Relaxed structures from a DFT study of Mg on Al's site in Al2O3 (R-3c)

They can include metastable forms and reference structures, such as a clean host or a free molecule. Learned potentials proposed many of the starting structures, and made any amorphous part.

A periodic cell (Al75MgO114, net moment 1 μB), relaxed in HSEsol:
190
Lattice="4.73 10.9236 -4.3021 7.0951 -9.5581 -4.3021 -11.8251 -1.3654 -4.3021" pbc="T T T"
O -0.726 -1.479 -11.833
O 1.633 0.106 -11.831
O -0.917 1.361 -11.828
Al -0.006 -0.002 -10.996
Al -0.005 -2.726 -10.521
Al -2.363 1.364 -10.509
Al 2.356 1.353 -10.522
O -1.643 -5.349 -9.68
O -3.817 -4.099 -9.681
O 0.91 -4.085 -9.697
O -1.649 -2.838 -9.686
O 3.086 -2.844 -9.676
O -4.008 -1.257 -9.676
O 0.719 -1.253 -9.68
O 5.451 -1.264 -9.672
O -1.448 0 -9.676
O 3.279 -0.007 -9.674
O 5.441 1.236 -9.669
O -4.007 1.251 -9.674
O 0.721 1.251 -9.682
O -1.641 2.842 -9.673
O 3.073 2.828 -9.672
O -3.812 4.096 -9.673
O 0.912 4.095 -9.686
O -1.64 5.349 -9.675
Al 0.001 -5.448 -8.857
Al -4.736 -5.468 -8.846
Al -2.367 -1.363 -8.842
Al 2.357 -1.369 -8.842
Al 7.099 -1.366 -8.844
Al 4.676 2.628 -8.799
Al -4.723 2.73 -8.834
Al -0.003 2.726 -8.846
Al -2.366 6.825 -8.839
Al -4.737 -8.198 -8.368
Al -2.386 -4.088 -8.371
Al 2.356 -4.092 -8.356
Al -4.729 -0.002 -8.356
Al 0 0.001 -8.368
Al 4.731 -0.038 -8.361
Al 9.457 -0.002 -8.366
Al -2.362 4.096 -8.359
Al 2.341 4.108 -8.395
Al -4.732 8.19 -8.364
O 4.026 4.011 -7.572
O -0.935 -9.57 -7.527
O -3.095 -8.309 -7.53
O -5.456 -6.717 -7.527
O -0.73 -6.716 -7.514
O -3.29 -5.463 -7.533
O 1.359 -5.383 -7.539
O -5.455 -4.209 -7.527
O -0.768 -4.173 -7.531
O 3.999 -4.211 -7.519
O -3.099 -2.611 -7.529
O 1.633 -2.606 -7.529
O 6.372 -2.617 -7.527
O -5.65 -1.368 -7.527
O -0.924 -1.356 -7.529
O 3.809 -1.376 -7.521
O 8.541 -1.367 -7.53
O -3.089 -0.106 -7.523
O 1.641 -0.109 -7.528
O 6.37 -0.115 -7.524
O -5.453 1.477 -7.526
O -0.715 1.478 -7.534
O 4.005 1.458 -7.513
O 8.744 1.468 -7.513
O -3.281 2.732 -7.524
O 1.46 2.736 -7.533
O 6.166 2.722 -7.511
O -5.453 3.983 -7.524
O -0.715 3.986 -7.534
O 8.748 3.978 -7.505
O -7.821 5.573 -7.535
O -3.09 5.57 -7.523
O 1.643 5.575 -7.534
O -5.649 6.828 -7.532
O -0.919 6.821 -7.527
O -3.092 8.075 -7.525
Mg 2.426 -6.815 -6.81
Al -7.091 -6.826 -6.684
Al -2.377 -6.833 -6.705
Al -4.735 -2.729 -6.688
Al -0.008 -2.709 -6.694
Al 4.73 -2.744 -6.686
Al 9.461 -2.729 -6.694
Al -7.093 1.361 -6.687
Al -2.357 1.372 -6.69
Al 2.36 1.363 -6.686
Al 7.104 1.357 -6.688
Al -4.734 5.462 -6.685
Al 0.001 5.461 -6.69
Al 4.744 5.486 -6.678
Al -2.367 9.55 -6.696
Al -0.045 -5.395 -6.268
Al 2.355 -9.543 -6.21
Al -4.735 -5.458 -6.218
Al 4.717 -5.475 -6.208
Al -7.099 -1.371 -6.213
Al -2.375 -1.358 -6.21
Al 2.366 -1.367 -6.211
Al 7.092 -1.369 -6.213
Al -9.459 2.731 -6.214
Al -4.728 2.73 -6.203
Al 0.01 2.736 -6.22
Al 4.763 2.717 -6.182
Al -2.367 6.819 -6.21
Al 2.366 6.83 -6.217
Al 7.106 6.83 -6.209
O 5.649 -6.833 -5.369
O -1.661 -5.564 -5.391
O 7.823 -5.576 -5.375
O -8.737 -3.983 -5.372
O -4.009 -3.984 -5.377
O 0.711 -3.976 -5.373
O 5.449 -3.988 -5.373
O -6.182 -2.736 -5.377
O -1.453 -2.72 -5.374
O 3.279 -2.729 -5.37
O -8.74 -1.48 -5.378
O -4.012 -1.475 -5.372
O 0.723 -1.472 -5.377
O 5.452 -1.481 -5.375
O -6.381 0.103 -5.39
O -1.637 0.113 -5.377
O 3.091 0.114 -5.376
O -8.546 1.365 -5.374
O -3.814 1.368 -5.365
O 0.929 1.37 -5.379
O 5.653 1.354 -5.366
O -6.373 2.617 -5.371
O -1.621 2.618 -5.406
O 3.104 2.633 -5.396
O -4.01 4.206 -5.363
O 0.736 4.211 -5.385
O 5.456 4.209 -5.376
O -1.442 5.46 -5.377
O 3.29 5.456 -5.391
O 0.729 6.716 -5.379
O 5.459 6.716 -5.375
O 3.089 8.304 -5.379
O 0.914 9.558 -5.376
O 3.049 -8.106 -5.31
O 3.093 -5.564 -5.322
O 0.744 -6.785 -5.205
Al 4.721 -8.2 -4.536
Al -2.37 -4.085 -4.542
Al 2.365 -4.099 -4.539
Al -9.466 -0.004 -4.543
Al -4.748 -0.002 -4.527
Al 0.005 0.003 -4.54
Al 4.73 -0.009 -4.535
Al -2.342 4.086 -4.535
Al 2.37 4.098 -4.541
Al 4.73 8.195 -4.542
Al 2.405 -6.833 -4.052
Al -4.734 -2.736 -4.06
Al -0.002 -2.726 -4.062
Al 4.728 -2.736 -4.058
Al -7.107 1.355 -4.059
Al -2.346 1.364 -4.067
Al 2.367 1.362 -4.059
Al 0.011 5.469 -4.061
Al 4.734 5.461 -4.054
O -2.943 2.858 -3.261
O 1.641 -5.359 -3.22
O -0.916 -4.095 -3.227
O 3.814 -4.089 -3.206
O -3.088 -2.843 -3.227
O 1.639 -2.847 -3.224
O -5.455 -1.285 -3.217
O -0.726 -1.252 -3.225
O 4.005 -1.255 -3.224
O -3.286 0.011 -3.218
O 1.453 -0.005 -3.229
O -5.519 1.168 -3.221
O -0.703 1.248 -3.232
O 4.004 1.255 -3.231
O 1.65 2.843 -3.231
O -0.876 4.124 -3.219
O 3.818 4.094 -3.226
O 1.656 5.354 -3.232
Al -2.372 -1.359 -2.39
Al 2.363 -1.368 -2.389
Al 0 2.738 -2.395
Al -0.001 0.001 -1.914
O 0.915 -1.366 -1.078
O -1.645 -0.111 -1.075
O 0.724 1.476 -1.078

A periodic cell (Al75MgO114, charge -1), relaxed in HSEsol:
190
Lattice="4.73 10.9236 -4.3021 7.0951 -9.5581 -4.3021 -11.8251 -1.3654 -4.3021" pbc="T T T"
O -0.728 -1.478 -11.825
O 1.64 0.112 -11.831
O -0.918 1.367 -11.832
Al 0 0 -10.994
Al 0.003 -2.731 -10.515
Al -2.364 1.366 -10.517
Al 2.364 1.365 -10.52
O -1.643 -5.348 -9.677
O -3.814 -4.088 -9.672
O 0.916 -4.099 -9.679
O -1.639 -2.841 -9.678
O 3.085 -2.845 -9.684
O -3.999 -1.252 -9.683
O 0.724 -1.255 -9.682
O 5.454 -1.252 -9.684
O -1.447 -0.002 -9.684
O 3.283 -0.001 -9.687
O -4 1.255 -9.679
O 0.722 1.253 -9.687
O 5.454 1.254 -9.682
O -1.642 2.846 -9.684
O 3.088 2.844 -9.687
O -3.813 4.096 -9.68
O 0.916 4.096 -9.682
O -1.644 5.352 -9.679
Al -4.734 -5.455 -8.837
Al -0.002 -5.466 -8.845
Al -2.363 -1.364 -8.841
Al 2.365 -1.363 -8.843
Al 7.091 -1.364 -8.841
Al -4.729 2.728 -8.843
Al 0.001 2.729 -8.843
Al 4.727 2.73 -8.843
Al -2.368 6.83 -8.845
Al -4.728 -8.188 -8.369
Al -2.363 -4.098 -8.365
Al 2.363 -4.096 -8.366
Al -4.734 -0.008 -8.362
Al 0.006 0.004 -8.361
Al 4.723 0.003 -8.361
Al 9.459 0.003 -8.365
Al -2.365 4.097 -8.366
Al 2.365 4.089 -8.361
Al -4.736 8.192 -8.369
O 3.818 -1.383 -7.553
O -0.742 1.481 -7.553
O 4.018 3.998 -7.553
O -0.918 -9.559 -7.529
O -3.089 -8.304 -7.529
O -5.457 -6.715 -7.522
O -0.723 -6.717 -7.53
O -3.282 -5.458 -7.523
O 1.448 -5.463 -7.53
O -5.455 -4.212 -7.525
O -0.721 -4.21 -7.53
O 4.001 -4.208 -7.529
O -3.079 -2.622 -7.525
O 1.639 -2.624 -7.532
O 6.371 -2.617 -7.528
O -5.612 -1.391 -7.533
O -0.915 -1.365 -7.53
O 8.54 -1.355 -7.525
O -3.087 -0.114 -7.528
O 1.645 -0.116 -7.541
O 6.369 -0.11 -7.53
O -5.438 1.482 -7.526
O 4.007 1.483 -7.541
O 8.735 1.48 -7.53
O -3.28 2.734 -7.529
O 1.441 2.728 -7.541
O 6.182 2.732 -7.532
O -5.454 3.985 -7.529
O -0.728 3.988 -7.532
O 8.736 3.986 -7.53
O -7.816 5.575 -7.525
O -3.091 5.573 -7.53
O 1.64 5.571 -7.53
O -5.647 6.824 -7.522
O -0.92 6.825 -7.53
O -3.091 8.08 -7.53
Al -7.097 -6.827 -6.692
Al -2.365 -6.828 -6.692
Al 2.366 -6.827 -6.692
Al -4.721 -2.737 -6.692
Al 0.003 -2.731 -6.689
Al 4.729 -2.729 -6.693
Al 9.46 -2.72 -6.692
Al -7.088 1.361 -6.696
Al -2.364 1.364 -6.693
Al 7.093 1.368 -6.689
Al -4.731 5.46 -6.692
Al -0.002 5.459 -6.689
Al 4.728 5.46 -6.693
Al -2.366 9.558 -6.692
Al 2.364 1.365 -6.64
Al 2.363 -9.556 -6.212
Al -4.732 -5.465 -6.212
Al -0.001 -5.464 -6.215
Al 4.729 -5.459 -6.215
Al -7.081 -1.355 -6.222
Al -2.361 -1.365 -6.209
Al 2.37 -1.362 -6.219
Al 7.091 -1.362 -6.209
Al -9.477 2.738 -6.222
Al -4.727 2.729 -6.215
Al 0 2.724 -6.219
Al 4.723 2.734 -6.219
Al -2.367 6.828 -6.215
Al 2.363 6.822 -6.209
Al 7.092 6.825 -6.215
O 3.091 -8.081 -5.377
O 0.92 -6.829 -5.382
O 5.644 -6.824 -5.377
O -1.643 -5.574 -5.381
O 3.088 -5.574 -5.378
O 7.809 -5.559 -5.352
O -8.739 -3.99 -5.377
O -4.007 -3.988 -5.376
O 0.722 -3.991 -5.377
O 5.452 -3.983 -5.376
O -6.175 -2.731 -5.375
O -1.45 -2.739 -5.381
O 3.28 -2.738 -5.382
O -8.737 -1.48 -5.378
O -3.999 -1.481 -5.37
O 0.72 -1.49 -5.383
O 5.454 -1.478 -5.376
O -6.354 0.112 -5.352
O -1.643 0.111 -5.376
O 3.125 0.078 -5.436
O 0.87 1.35 -5.436
O -8.541 1.367 -5.378
O -3.81 1.366 -5.376
O 5.659 1.369 -5.383
O -6.367 2.62 -5.377
O -1.647 2.624 -5.382
O 3.099 2.667 -5.436
O -4.007 4.208 -5.378
O 0.714 4.216 -5.383
O 5.46 4.21 -5.382
O -1.453 5.466 -5.377
O 3.282 5.463 -5.376
O 0.718 6.721 -5.381
O 5.452 6.713 -5.376
O 3.081 8.299 -5.37
O 0.914 9.56 -5.376
Al -9.461 0 -4.551
Al 4.733 -8.192 -4.543
Al -2.365 -4.1 -4.539
Al 2.362 -4.097 -4.541
Al -4.722 -0.001 -4.535
Al 0.022 0.009 -4.542
Al 4.71 0.015 -4.542
Al -2.364 4.098 -4.541
Al 2.361 4.072 -4.542
Al 4.725 8.186 -4.535
Al 2.365 -6.829 -4.064
Al -4.733 -2.733 -4.063
Al -0.006 -2.725 -4.06
Al 4.727 -2.724 -4.065
Al -7.092 1.361 -4.067
Al -2.358 1.364 -4.065
Al 0.007 5.463 -4.06
Al 4.724 5.456 -4.065
Mg 2.364 1.365 -3.996
O 1.643 -5.355 -3.227
O -0.92 -4.097 -3.226
O 3.813 -4.097 -3.227
O -3.097 -2.85 -3.223
O 1.637 -2.859 -3.224
O -5.452 -1.257 -3.221
O -0.764 -1.273 -3.231
O 4.003 -1.261 -3.225
O 1.373 -0.092 -3.194
O -3.286 0.002 -3.223
O 4.122 1.235 -3.194
O -5.453 1.256 -3.22
O -0.729 1.259 -3.225
O -3.091 2.842 -3.227
O 1.599 2.952 -3.194
O -0.93 4.108 -3.224
O 3.819 4.097 -3.225
O 1.644 5.394 -3.231
Al -2.375 -1.371 -2.39
Al 2.357 -1.37 -2.394
Al -0.001 2.74 -2.394
Al 0.002 -0.018 -1.92
O 0.909 -1.381 -1.05
O -1.643 -0.115 -1.073
O 0.721 1.479 -1.076
